Relaxed surfaces of La2IrTa3O12 (P-1)

Miller indices refer to the conventional cell with roughly a = 10.5 Å, b = 10.3 Å, c = 7.2 Å, alpha = 45.3°, beta = 109.6°, gamma = 120.8°. A slab's termination, or an adsorbate's site, needn't be the most stable one. Unless it was free, the lattice is the bulk crystal's, which may come from another functional.

A (010) slab (4 Ir, 8 La, 48 O and 12 Ta atoms), relaxed in r2SCAN:
72
Lattice="7.21 0 0 3.6501 10.0315 0 0 0 27.805" pbc="T T F"
O 4.439 2.526 7.772
O 1.934 4.039 7.929
O 6.055 7.564 7.872
O 3.814 9.283 7.874
La 7.237 2.738 8.531
O 5.771 4.661 8.463
O 7.518 9.633 8.486
Ta 3.647 4.088 8.592
Ta 5.503 9.259 8.647
La 9.238 7.941 8.674
O 3.72 6.086 8.822
O 1.866 1.208 8.877
Ir 3.829 1.399 9.397
Ta 5.752 6.322 9.375
O 5.86 1.256 9.807
O 7.653 6.498 9.798
O 5.189 8.287 10.219
O 3.559 3.33 10.298
O 7.394 3.532 10.822
O 9.336 8.628 10.966
O 3.337 0.384 11.133
O 5.224 5.608 11.132
Ta 5.23 0.543 11.483
Ir 7.225 5.505 11.561
O 7.318 0.791 12.076
O 9.234 5.748 12.126
Ta 7.336 2.667 12.542
O 5.265 2.156 12.575
La 3.949 4.248 12.608
O 7.087 7.26 12.603
Ta 9.052 7.609 12.624
La 5.596 9.164 12.621
O 1.939 2.837 13.138
O 6.606 4.426 13.201
O 3.679 7.818 13.215
O 8.528 9.514 13.207
O 2.332 0.518 14.598
O 7.181 2.213 14.59
O 4.254 5.605 14.604
O 8.921 7.195 14.667
La 5.264 0.867 15.184
Ta 1.808 2.422 15.181
O 3.773 2.772 15.202
La 6.911 5.784 15.197
O 5.595 7.875 15.23
Ta 3.524 7.365 15.263
O 1.627 4.284 15.679
O 3.542 9.24 15.729
Ir 3.635 4.527 16.244
Ta 5.63 9.488 16.322
O 5.636 4.423 16.673
O 7.523 9.647 16.672
O 1.525 1.403 16.839
O 3.466 6.5 16.983
O 7.302 6.701 17.507
O 5.672 1.744 17.586
O 3.207 3.534 18.007
O 5 8.775 17.998
Ta 5.108 3.71 18.43
Ir 7.031 8.633 18.408
O 8.994 8.824 18.928
O 7.14 3.946 18.983
La 1.622 2.091 19.131
Ta 5.357 0.773 19.158
Ta 7.213 5.944 19.213
O 3.342 0.399 19.319
O 5.09 5.371 19.342
La 3.623 7.293 19.274
O 7.046 0.748 19.931
O 4.806 2.467 19.933
O 8.926 5.992 19.875
O 6.421 7.505 20.033

A (-111) slab (4 Ir, 8 La, 48 O and 12 Ta atoms), relaxed in r2SCAN:
72
Lattice="7.3902 0 0 3.172 9.7729 0 0 0 28.4953" pbc="T T F"
O 2.934 3.272 7.843
O 4.718 8.111 8.157
O 9.355 8.46 8.182
O 7.498 2.815 8.49
O 4.445 5.584 8.573
Ta 3.071 7.115 8.798
O 3.192 0.617 8.965
Ta 1.846 2.231 8.973
O 9.199 5.644 9.109
La 5.874 0.877 9.188
La 6.726 5.121 9.171
Ir 3.332 4.259 9.603
Ta 5.359 8.923 9.72
O 0.787 0.614 9.791
O 5.006 3.11 9.966
O 6.52 7.411 10.238
O 3.572 7.784 10.446
O 2.099 2.962 10.688
O 8.245 9.528 11.091
O 6.815 4.559 11.418
O 3.951 4.988 11.486
O 5.432 9.286 11.738
Ta 5.055 3.462 11.935
O 6.43 1.932 11.98
Ir 7.069 8.15 12.098
La 1.381 1.601 12.546
O 8.541 6.691 12.517
O 3.978 2.031 12.696
La 3.689 7.117 12.75
Ta 5.282 0.481 12.872
Ta 7.399 5.288 13.107
O 6.042 6.799 13.234
O 10.16 9.347 13.306
O 5.669 4.177 13.627
O 8.594 3.882 13.674
O 7.303 9.107 13.906
O 2.954 5.787 14.589
O 5.882 1.239 14.822
O 1.417 0.944 14.868
O 7.488 5.547 15.189
O 4.215 8.095 15.261
Ta 10.249 9.607 15.389
Ta 1.804 4.641 15.623
La 6.569 7.777 15.745
O 3.108 3.09 15.8
La 5.705 3.52 15.949
O 9.107 8.204 15.978
Ir 3.188 6.744 16.397
O 8.046 3.189 16.515
Ta 2.031 1.659 16.56
O 4.826 5.608 16.757
O 3.135 0.133 17.009
O 0.271 0.563 17.078
O 2.013 5.366 17.404
O 4.987 2.16 17.807
O 6.686 7.11 18.049
O 3.738 7.483 18.258
O 2.08 2.011 18.53
O 6.299 4.508 18.704
Ta 4.899 5.971 18.775
Ir 3.754 0.862 18.893
La 0.36 0 19.325
La 8.602 4.244 19.307
O 8.449 9.25 19.387
Ta 5.24 2.89 19.522
O 3.893 4.504 19.53
Ta 7.187 7.779 19.697
O 5.813 9.31 19.922
O 6.978 2.306 20.005
O 8.293 6.434 20.313
O 5.54 6.783 20.338
O 4.152 1.849 20.652

A (1-10) slab (4 Ir, 8 La, 48 O and 12 Ta atoms), relaxed in r2SCAN with the first 28 atoms held:
72
Lattice="7.21 0 0 -3.4039 9.6946 0 0 0 28.9744" pbc="T T F"
Ta 1.871 6.408 11.876
Ir 3.654 1.676 12.295
O 5.67 1.354 12.503
La -0.235 3.359 12.51
O 3.692 6.153 12.452
O -0.221 9.453 12.876
La -1.586 7.509 13.01
O 1.738 4.697 13.1
Ta 1.694 9.3 13.083
Ta 3.553 4.379 13.622
O 1.316 7.34 13.613
O 3.75 9.057 13.694
O -1.623 4.78 13.946
O 3.477 2.558 14.192
O 0.017 2.191 14.782
O 1.714 9.664 15.028
O 3.551 5.387 15.281
Ta -0.059 0.37 15.353
O -1.226 7.104 15.361
O 1.757 0.052 15.875
Ta -1.604 5.144 15.891
La 1.677 6.934 15.964
O 0.311 4.99 16.098
La 3.729 1.39 16.465
O 5.034 3.395 16.472
O 3.609 8.291 16.522
Ir -0.16 3.073 16.679
Ta -1.781 8.035 17.099
O 0.299 4.703 7.719
O 5.397 2.649 7.987
O 3.744 8.094 8.282
O -0.983 9.535 8.455
Ta -0.099 3.087 8.567
O 1.871 2.587 8.858
O 0.25 7.377 8.941
Ta -1.798 7.819 9.006
La 1.748 9.242 9.031
O -1.941 5.871 9.182
O -0.07 1.074 9.419
La 3.903 3.822 9.507
Ir 0.027 5.511 9.624
Ta 1.76 0.952 9.969
O 2.047 5.386 10.247
O 3.78 1.162 10.318
O -0.688 3.647 10.267
O -1.995 8.673 10.68
O 2.056 8.295 11.338
O -0.111 6.163 11.595
O 1.678 1.901 11.691
O 4.204 3.597 11.87
O 6.5 1.152 17.104
O 1.816 2.848 17.284
O 0.201 8.28 17.379
O -1.966 6.149 17.636
O 2.085 5.77 18.294
O 4.183 1.102 18.708
O -0.286 3.587 18.657
O -1.956 9.058 18.727
Ta 1.735 3.797 19.006
Ir 0.064 8.932 19.351
La 6.802 0.927 19.467
O 3.565 3.676 19.556
O 2.031 8.573 19.792
La -1.657 5.202 19.944
Ta 1.889 6.624 19.968
O -0.16 7.067 20.033
O 1.623 2.162 20.116
Ta 3.593 1.662 20.407
O 1.073 4.908 20.519
O 3.556 6.35 20.693
O 5.307 2.1 20.988
O 3.195 0.046 21.256

A (011) slab (4 Ir, 8 La, 48 O and 12 Ta atoms), relaxed in r2SCAN with the first 32 atoms held:
72
Lattice="7.3902 0 0 3.3241 9.8702 0 0 0 28.205" pbc="T T F"
O 2.335 2.693 11.649
O 7.593 7.696 11.647
Ta 8.737 9.249 11.689
Ir 3.534 4.354 11.846
O 6.577 1.058 11.994
O 4.573 6.109 11.967
La 6.901 5.457 12.125
La 1.529 0.528 12.221
O 2.038 5.656 12.536
O 4.139 0.648 12.615
Ta 5.239 2.209 13.035
Ta 3.186 7.087 13.066
O 6.968 3.36 13.4
O 4.884 8.311 13.455
O 9.351 8.489 13.614
O 4.078 3.617 13.713
O 6.636 6.254 14.492
O 1.364 1.381 14.591
O 5.83 1.559 14.75
O 3.746 6.511 14.805
Ta 7.528 2.784 15.139
Ta 5.475 7.661 15.17
O 6.575 9.222 15.59
O 8.676 4.214 15.669
La 9.185 9.342 15.984
La 3.813 4.413 16.08
O 6.142 3.761 16.238
O 4.138 8.812 16.211
Ir 7.181 5.516 16.359
Ta 1.977 0.621 16.516
O 3.121 2.174 16.558
O 8.379 7.177 16.556
O 7.038 9.091 7.763
O 6.221 4.142 7.948
O 1.666 4.168 8.025
O 4.237 9.053 8.065
Ta 2.339 0.176 8.642
Ta 7.575 5.209 8.609
O 3.493 1.994 8.917
O 8.73 6.898 8.851
O 0.998 1.674 9.316
La 6.018 2.234 9.341
O 6.234 6.563 9.352
La 3.763 7.152 9.382
Ir 7.381 8.231 9.615
Ta 2.272 3.238 9.706
O 3.304 4.877 9.897
O 8.66 9.846 9.871
O 7.779 4.228 10.224
O 5.77 9.289 10.366
O 5.199 3.279 11.317
O 3.072 8.3 11.36
O 7.642 1.57 16.845
O 5.516 6.591 16.888
O 4.944 0.581 17.839
O 2.935 5.642 17.981
O 2.054 0.025 18.334
O 7.41 4.994 18.308
Ta 8.442 6.632 18.499
Ir 3.334 1.64 18.59
La 6.951 2.718 18.823
O 4.48 3.308 18.853
La 4.696 7.636 18.864
O 9.716 8.196 18.889
O 7.221 7.877 19.288
O 1.985 2.973 19.354
Ta 3.139 4.661 19.596
Ta 8.375 9.694 19.563
O 6.477 0.817 20.14
O 9.049 5.703 20.18
O 4.493 5.728 20.257
O 3.677 0.779 20.442
